Relaxed structures: amorphous Si82Ca13B5 oxynitride with 56% N

A learned potential made each cell by melting and quenching, and DFT then relaxed it at 0 K.

A cell of the glass, with its volume free (B2Ca5N32O26Si33), relaxed in r2SCAN+rVV10:
98
Lattice="10.4845 0 0 0 10.4845 0 0 0 10.4845" pbc="T T T"
Si 3.671 3.052 0.015
O 6.401 0.41 0.055
N 4.886 7.187 0.24
O 9.581 3.784 0.304
N 5.27 3.09 0.529
N 8.024 7.316 0.55
N 6.961 5.034 0.636
N 0.41 9.378 0.652
Si 9.272 2.148 0.768
O 2.561 3.952 0.842
Si 6.518 6.69 0.868
Si 2.039 9.1 0.984
O 0.944 6.51 1.152
O 0.346 1.896 1.264
Si 8.348 4.348 1.293
O 4.728 9.53 1.535
Si 6.055 10.411 1.55
N 7.901 2.679 1.674
Si 4.472 7.922 1.758
O 2.376 10.483 1.818
Si 6.204 2.869 2.042
Ca 9.486 8.21 2.004
O 7.313 9.529 2.114
Si 1.385 1.189 2.263
N 2.832 8.012 2.273
Si 2.212 3.938 2.445
N 5.883 7.237 2.548
O 8.862 5.033 2.647
Si 1.731 6.76 2.642
N 5.648 1.26 2.753
N 2.646 2.276 2.775
O 0.664 4.116 2.823
O 2.742 5.413 3.022
O 5.929 3.966 3.133
Si 6.966 8.388 3.348
O 0.504 0.721 3.542
Si 3.968 1.525 3.583
N 0.603 7.42 3.715
Si 9.856 4.385 3.792
N 8.327 7.818 4.076
N 8.346 0.75 4.196
Si 6.753 0.679 4.291
N 6.107 9.505 4.327
Ca 5.058 5.52 4.418
O 3.699 0.145 4.504
Si 9.805 1.344 4.615
O 4.159 2.782 4.605
Ca 1.687 9.259 4.712
Si 9.732 7.167 4.755
N 9.842 3.053 4.885
N 9.675 5.506 5.058
Si 4.713 9.431 5.277
N 3.78 8.096 5.501
N 5.953 1.503 5.602
B 5.089 2.643 5.582
O 0.04 0.533 5.872
O 6.374 6.059 6.126
Si 9.696 4.255 6.248
O 9.85 8.052 6.237
Ca 7.417 8.184 6.485
O 5.064 3.539 6.57
O 5.504 9.687 6.754
N 8.129 4 7.042
N 3.352 5.584 6.967
Si 3.418 7.342 6.963
Si 5.84 0.754 7.148
N 1.692 7.421 7.162
N 0.504 4.573 7.259
Si 0.364 0.905 7.424
Si 7.087 5.425 7.452
Si 1.676 5.685 7.522
N 1.773 1.664 7.706
Si 4.372 4.452 7.748
Si 0.272 8.222 7.658
O 9.695 2.069 7.869
N 7.276 1.002 7.973
O 4.512 1.129 7.956
Si 8.117 2.563 7.967
N 7.887 6.683 8.159
N 0.275 9.868 8.208
O 4.262 7.699 8.343
Si 3.153 1.776 8.516
N 5.794 4.883 8.569
N 3.498 3.472 8.834
Ca 0.843 3.483 9.245
O 1.809 5.678 9.229
N 10.308 7.432 9.164
N 8.395 9.219 9.241
O 7.513 3.045 9.417
Si 8.527 7.492 9.44
Si 7.657 0.224 9.497
B 3.957 7.649 9.686
Si 9.996 9.853 9.788
Si 6.298 4.017 9.934
Si 1.247 6.985 10.051
N 2.587 8.147 10.099
N 9.104 0.875 10.182
O 3.063 1.538 10.187

A cell of the glass, with its volume free (B2Ca6N34O26Si34), relaxed in r2SCAN+rVV10:
102
Lattice="10.6966 0 0 0 10.6966 0 0 0 10.6966" pbc="T T T"
Si 2.072 4.803 0.126
N 2.962 6.266 0.06
N 5.117 0.191 0.447
Si 5.219 1.908 0.367
N 0.371 4.965 0.565
N 4.63 8.447 0.588
Si 10.506 6.643 0.725
Si 4.246 6.814 1.128
N 5.208 5.41 1.203
N 8.909 6.582 1.227
N 10.06 2.548 1.32
N 2.736 3.756 1.288
O 2.57 9.936 1.288
Si 1.298 0.22 1.439
B 10.668 3.863 1.488
Si 4.179 9.834 1.546
O 0.923 7.39 1.68
N 5 2.54 1.944
Si 4.344 4.121 1.868
B 1.934 2.985 2.191
Ca 8.121 10.615 2.175
N 1.75 1.589 2.499
O 3.618 7.192 2.618
N 10.605 10.586 2.579
Si 8.537 7.273 2.697
O 7.607 8.584 2.789
Si 0 1.832 2.858
N 0.688 3.672 2.861
O 4.57 10.008 3.064
O 6.76 3.935 3.298
Si 1.206 7.434 3.267
O 6.949 1.194 3.387
Si 6.017 2.455 3.387
O 3.972 4.489 3.421
N 10.071 7.656 3.702
Si 3.806 6.055 3.839
O 5.516 6.442 3.89
Si 10.667 9.415 3.921
N 1.918 6.054 3.959
N 8.064 6.175 3.976
N 1.577 8.891 4.085
O 9.733 1.805 4.172
Si 6.65 5.291 4.204
Si 1.079 4.608 4.295
Ca 5.911 8.746 4.331
Ca 3.108 0.168 4.53
O 5.147 2.521 4.836
Si 9.444 6.465 4.888
O 10.374 5.128 4.968
N 9.747 9.904 5.334
N 2.075 3.606 5.353
O 3.835 5.992 5.524
Si 9.848 0.932 5.563
O 6.324 4.726 5.695
O 0.79 1.118 5.856
N 4.059 9.388 5.953
Ca 2.466 7.833 6.119
Si 5.521 3.41 6.2
Si 3.1 4.728 6.229
N 9.165 7.164 6.414
O 6.402 10.624 6.358
Si 1.51 2.406 6.567
N 8.816 1.627 6.706
Si 9.639 8.844 6.786
Si 5.253 9.568 7.043
Si 7.212 1.101 7.136
O 1.952 5.548 7.059
O 6.368 2.475 7.162
N 4.209 3.919 7.224
O 6.302 8.262 7.174
O 0.506 8.461 7.323
N 0.294 3.331 7.36
N 8.513 4.436 7.52
N 2.628 1.789 7.661
Si 9.341 3.025 7.7
Si 8.922 5.979 7.667
Si 1.009 4.671 8.083
N 9.061 9.548 8.107
O 10.672 5.986 8.351
Si 3.399 3.014 8.536
Si 6.575 7.598 8.647
N 2.469 7.835 8.589
O 4.703 9.835 8.644
Si 0.811 7.565 8.685
N 7.101 0.682 8.763
O 7.933 6.675 8.771
Ca 2.349 10.493 8.851
N 5.229 6.727 9.132
N 2.167 4.135 9.232
Si 8.115 10.045 9.312
N 9.268 2.512 9.374
Si 3.627 6.942 9.355
O 4.29 2.483 9.817
N 6.947 8.867 9.8
Si 7.82 1.718 9.856
O 0.049 7.646 10.096
Si 5.424 9.515 10.135
N 0.857 0.669 10.56
Si 10.1 1.501 10.565
N 8.68 0.409 10.674
O 6.721 2.593 10.676
Ca 7.157 5.276 10.69

A cell of the glass, with its volume free (B2Ca5N34O27Si35), relaxed in r2SCAN+rVV10:
103
Lattice="10.9746 0 0 0 10.9746 0 0 0 10.9746" pbc="T T T"
Si 10.747 5.058 0.074
Si 7.422 8.829 0.071
O 7.473 10.443 0.074
O 7.996 2.109 0.285
Si 6.98 0.896 0.566
O 9.577 6.071 0.639
O 6.555 5.096 0.66
Ca 4.606 6.739 0.934
O 0.96 4.901 1.134
Si 2.403 10.647 1.183
O 3.18 9.189 1.289
N 8.064 8.299 1.502
N 4.821 3.288 1.598
O 0.861 10.202 1.664
Si 9.104 7.07 1.797
Ca 0.493 2.79 1.911
Si 6.111 4.33 2.049
O 6.93 0.761 2.186
N 3.281 0.705 2.312
O 9.747 3.797 2.461
Si 4.03 2.247 2.694
O 3.415 7.028 2.759
N 10.475 7.704 2.807
Si 3.269 8.604 2.822
O 5.729 5.718 2.883
Ca 1.484 5.922 3.029
Si 0.342 9.365 3.025
N 7.143 3.468 3.063
N 8.43 6.06 3.346
Ca 8.115 10.055 3.401
Si 6.855 1.804 3.513
O 2.842 3.037 3.457
Si 8.671 4.154 3.528
N 4.544 9.487 3.602
Si 4.137 0.172 3.82
N 5.144 1.572 3.841
N 1.892 8.992 3.765
N 10.3 10.298 3.93
Si 6.709 6.229 4.103
Si 9.643 7.074 4.182
O 0.902 1.385 4.344
N 8.093 1.237 4.444
N 0.898 4.159 4.414
Si 1.732 2.779 4.664
N 6.441 7.849 4.654
O 8.808 8.177 4.991
Si 5.071 8.807 5.093
Si 0.006 0.181 5.204
N 9.195 3.789 5.173
O 10.536 6.217 5.171
N 3.224 0.135 5.301
O 6.724 5.331 5.376
Si 2.375 9.505 5.356
Si 10.7 4.592 5.482
B 7.554 8.102 5.585
Si 8.754 2.092 5.729
O 5.797 10.049 5.883
N 3.63 8.481 6.053
N 0.937 9.915 6.113
N 2.29 2.629 6.295
N 10.169 1.134 6.441
Si 2.983 1.135 6.636
N 7.633 2.384 6.938
N 7.473 8.397 6.942
N 0.232 4.615 7.137
Ca 7.734 4.641 7.15
Si 6.332 9.663 7.397
B 3.726 8.616 7.55
Si 1.496 3.537 7.627
O 0.724 7.381 7.575
Si 0.606 9.094 7.648
O 9.91 9.039 7.832
O 9.267 6.486 7.853
Si 7.853 1.2 8.041
Si 10.881 6.079 8.057
Si 8.695 8.054 8.077
N 5.101 8.627 8.149
Si 10.714 1.088 8.198
N 3.16 0.803 8.258
O 2.713 4.374 8.304
N 2.522 8.969 8.258
N 6.952 10.874 8.283
N 0.599 10.611 8.617
N 0.949 2.308 8.708
N 9.257 1.556 9.017
Si 2.26 10.42 9.012
O 6.07 6.137 9.181
Si 6.06 7.763 9.278
N 7.97 4.125 9.443
N 7.754 8.188 9.484
Si 2.33 1.715 9.594
O 0.184 5.691 9.606
Si 3.495 4.439 9.734
N 5.152 3.822 9.766
Si 6.561 4.759 9.988
Si 8.872 2.882 10.085
O 3.354 5.803 10.486
N 2.366 0.25 10.563
N 3.026 2.89 10.553
O 10.231 3.493 10.805
O 5.799 8.298 10.85
O 5.5 1.263 10.933
Si 4.707 2.679 10.935

A cell of the glass, with its volume free (B2Ca6N34O26Si34), relaxed in r2SCAN+rVV10:
102
Lattice="10.8902 0 0 0 10.8902 0 0 0 10.8902" pbc="T T T"
N 1.785 6.256 0.063
N 7.992 10.226 0.113
Si 8.332 1.134 0.201
Ca 3.397 4.678 0.218
N 6.89 5.627 0.234
O 3.226 10.154 0.205
N 5.352 3.428 0.265
Si 8.605 5.572 0.278
N 5.821 8.326 0.279
Si 1.811 9.355 0.446
Si 6.372 9.92 0.421
N 5.433 0.384 0.753
B 6.227 4.357 0.835
O 0.748 10.417 0.959
Si 6.18 6.909 1.199
O 9.33 6.852 1.156
N 9.252 4.369 1.318
B 1.548 6.778 1.328
Si 3.875 0.006 1.486
O 4.822 6.02 1.609
N 8.149 1.762 1.727
N 2.029 8.144 1.685
Ca 0.928 1.746 1.779
O 3.174 1.33 1.978
Ca 9.888 9.453 2.057
Si 10.027 5.725 2.193
Si 8.133 3.42 2.279
O 2.397 3.87 2.299
N 6.567 4.118 2.28
N 0.787 6.019 2.361
N 6.751 6.876 2.847
O 3.82 9.813 2.8
Si 5.748 5.477 3.021
Ca 4.406 2.932 3.067
Si 2.685 8.59 3.221
N 10.456 0.792 3.349
Si 8.796 1.266 3.315
Si 1.508 4.773 3.306
N 9.239 5.616 3.684
N 8.692 2.939 3.814
N 8.866 8.391 3.789
N 7.853 0.054 3.948
O 0.287 3.84 3.869
Si 8.144 6.935 3.933
N 4.699 5.005 4.136
O 3.538 7.539 4.13
O 1.428 9.059 4.157
Si 9.684 4.154 4.485
Ca 5.613 10.716 4.49
O 5.581 2.02 4.695
O 2.184 5.335 4.669
Si 3.644 6.029 4.849
Si 8.484 9.642 4.837
Si 10.861 0.547 4.97
O 7.662 6.564 5.449
Si 0.475 8.822 5.494
N 10.078 9.973 5.514
O 1.541 0.321 5.561
O 6.706 4.239 5.647
O 0.316 7.148 5.601
O 7.195 9.315 5.912
Si 6.263 2.712 5.969
N 10.718 1.893 6.07
N 9.338 4.267 6.178
Si 7.826 5.182 6.271
O 3.989 6.153 6.454
O 5.27 0.039 6.645
N 7.667 2.042 6.719
Si 9.335 2.604 6.777
Si 1.323 1.364 6.87
N 1.109 8.808 7.128
N 2.708 2.124 7.222
Si 0.621 7.121 7.226
Si 6.354 9.886 7.245
O 5.318 2.914 7.268
O 7.613 5.633 7.805
O 10.011 7.075 7.879
Si 3.933 2.788 8.036
Si 3.502 5.854 7.954
N 1.849 6.348 8.131
Ca 3.596 10.638 8.175
Si 7.785 1.377 8.297
N 5.327 9.029 8.291
N 7.558 10.573 8.261
N 1.002 0.439 8.409
N 9.441 1.918 8.368
Si 0.675 9.597 8.546
O 3.632 4.322 8.585
Si 8.644 6.595 8.614
Si 10.37 0.761 9.16
N 7.686 7.892 9.205
N 9.991 9.907 9.155
N 4.128 6.816 9.296
Si 8.351 9.491 9.335
O 4.386 1.747 9.354
Si 5.628 7.85 9.381
Si 2.291 7.139 9.635
O 9.267 5.579 9.724
N 1.622 8.735 9.734
N 7.209 1.782 9.912
Si 5.59 1.935 10.504
O 9.949 1.227 10.717

A cell of the glass, with its volume free (B2Ca5N32O26Si33), relaxed in r2SCAN+rVV10:
98
Lattice="10.7484 0 0 0 10.7484 0 0 0 10.7484" pbc="T T T"
O 4.698 6.559 0.149
N 7.676 3.196 0.177
O 1.304 3.629 0.247
Si 3.67 7.91 0.172
Ca 3.683 1.01 0.416
Si 8.608 1.792 0.5
O 4.767 3.095 0.478
O 7.032 5.53 0.581
N 10.274 1.909 0.701
O 6.879 9.776 0.652
Si 8.411 4.632 0.803
Si 1.586 7.175 1.316
Si 0.857 2.608 1.535
N 10.701 7.314 1.668
O 7.907 1.158 1.807
N 3.116 8.036 1.778
Si 6.782 0.037 1.889
O 1.896 1.319 1.861
O 2.177 5.662 1.901
Ca 4.485 4.703 1.969
N 9.085 5 2.256
N 5.09 0.309 2.373
N 0.786 3.433 2.947
Si 9.932 6.357 2.891
O 5.301 3.081 3.127
B 5.494 9.826 3.225
Si 1.615 4.816 3.263
N 6.956 9.821 3.264
Si 3.209 8.589 3.375
O 2.414 9.97 3.42
Si 1.887 0.766 3.536
Si 4.857 1.635 3.589
O 4.768 8.866 3.77
N 0.483 5.865 4.032
O 8.901 7.062 4.015
N 3.199 1.69 4.213
N 0.451 0.797 4.284
N 3.071 4.542 4.292
Ca 9.6 3.658 4.36
N 2.771 7.386 4.482
O 8.6 0.803 4.67
Si 7.235 10.725 4.657
N 5.953 1.117 4.837
Si 3.446 5.962 5.239
Si 1.234 6.918 5.227
Si 3.044 3.002 5.335
Si 10.056 0.63 5.406
Si 9.261 6.879 5.616
B 5.891 4.656 5.823
O 7.112 9.631 5.847
N 6.801 3.701 5.927
N 0 7.801 5.852
O 9.189 5.319 6.04
N 4.994 5.683 6.027
Si 5.993 2.173 6.182
O 9.992 2.121 6.278
N 2.176 6.084 6.41
N 4.355 2.686 6.471
N 1.712 3.413 6.505
O 9.84 10.233 6.576
O 8.588 7.766 6.857
Si 9.986 8.691 7.124
O 1.355 0.889 7.152
Si 0.599 2.32 7.177
O 4.859 9.674 7.171
Si 6.395 10.157 7.167
N 6.739 1.129 7.378
Si 2.027 4.83 7.499
Ca 8.101 4.488 7.771
Si 4.746 5.807 7.841
O 4.068 7.275 8.005
Si 4.12 2.927 8.19
N 3.559 4.598 8.251
Si 4.006 8.856 8.269
N 2.485 9.503 8.254
Si 2.219 0.459 8.463
N 6.216 5.719 8.625
O 0.881 5.062 8.653
N 10.499 8.488 8.715
N 7.047 9.796 8.696
N 0.071 2.598 8.816
O 5.687 3.158 8.791
N 3.344 1.615 8.916
Si 7.33 0.711 8.959
Si 1.218 9.005 9.327
N 1.038 0.047 9.747
N 8.806 0.917 9.754
Si 10.523 1.192 9.85
Si 0.292 4.028 9.768
N 4.623 9.028 9.954
Si 6.353 9.105 10.049
O 6.263 1.185 10.171
O 9.61 4.863 10.245
Si 6.184 6.288 10.17
O 7.079 7.662 10.204
Si 6.061 2.824 10.355
Ca 9.454 7.404 10.407
N 1.985 7.776 10.389

A cell of the glass, with its volume free (B2Ca6N34O26Si34), relaxed in r2SCAN+rVV10:
102
Lattice="11.2015 0 0 0 11.2015 0 0 0 11.2015" pbc="T T T"
N 3.77 2.474 0.108
O 6.118 1.121 0.187
Si 0.224 7.944 0.396
Si 9.009 6.715 0.514
N 8.342 2.876 0.591
N 7.781 5.53 0.6
Ca 0.583 0.199 0.66
N 10.652 6.531 0.88
O 9.223 0.654 1.025
Ca 8.24 9.718 0.999
Si 4.397 9.26 1.235
O 1.083 8.925 1.359
Si 5.874 0.446 1.641
N 5.875 9.982 1.653
Si 3.568 2.362 1.876
Si 8.41 1.859 1.981
Si 7.017 6.01 2.027
O 5.385 6.222 2.106
N 8.102 7.408 2.078
O 4.625 1.178 2.316
N 2.065 1.738 2.32
O 4.254 3.74 2.445
O 7.173 0.958 2.464
N 3.438 9.15 2.582
Si 1.804 9.063 2.805
O 9.861 9.11 2.919
N 6.917 4.715 3.16
Si 5.079 4.948 3.21
N 0.956 10.605 3.277
N 9.004 2.527 3.449
Si 8.797 8.001 3.569
Si 1.916 0.808 3.708
O 1.249 7.851 3.777
Si 10.644 10.162 3.968
Si 7.868 3.715 4.132
Ca 5.121 9.903 4.07
N 9.39 0.1 4.186
O 3.366 0.169 4.445
B 9.538 1.536 4.403
O 4.37 5.37 4.545
N 9.723 6.939 4.598
N 7.678 8.912 4.575
O 6.726 2.887 4.886
Si 0.137 7.603 4.997
N 6.64 0.141 5.23
Si 8.098 10.546 5.184
N 1.592 1.52 5.316
O 8.776 4.443 5.301
N 10.936 9.257 5.377
O 5.114 8.138 5.463
O 10.146 1.916 5.581
O 7.256 6.461 5.589
Si 6.675 7.974 5.727
Si 3.186 1.025 5.839
Si 6.283 1.651 5.802
Si 8.818 6.027 5.783
Ca 3.37 6.678 5.986
N 4.632 1.95 6.237
N 0.788 6.738 6.246
Si 0.308 1.505 6.495
N 8.852 10.344 6.783
Si 10.519 9.782 6.954
O 7.252 1.938 7.187
O 7.03 8.385 7.268
Ca 9.184 3.395 7.381
N 9.34 5.979 7.437
N 0.386 11.108 7.378
N 3.128 0.482 7.462
Si 10.961 6.714 7.58
N 0.158 2.621 7.726
Si 4.193 1.812 7.889
Si 7.694 9.716 7.877
N 10.547 8.424 8.046
O 6.516 10.773 8.185
Si 1.822 11.099 8.391
Si 6.882 1.088 8.544
O 3.329 2.995 8.616
N 3.164 7.19 8.645
N 0.402 5.788 8.873
B 8.83 5.807 8.943
N 5.413 1.724 9.048
O 2.13 9.674 9.074
Si 1.776 6.546 9.228
Si 0.468 2.236 9.292
O 8.344 9.488 9.348
N 8.547 4.468 9.413
Si 9.647 8.487 9.516
O 8.141 1.221 9.555
N 1.738 1.069 9.684
Si 3.034 8.5 9.765
N 8.977 6.936 9.887
Si 2.679 2.513 10.044
O 1.393 3.489 10.155
N 10.588 1.988 10.485
Si 5.337 2.327 10.634
O 1.602 7.54 10.586
O 6.093 3.751 10.676
Si 9.059 1.658 10.822
Si 7.655 4.173 10.838
Ca 10.767 4.562 10.806
N 4.102 8.974 10.88
N 10.343 9.076 10.933
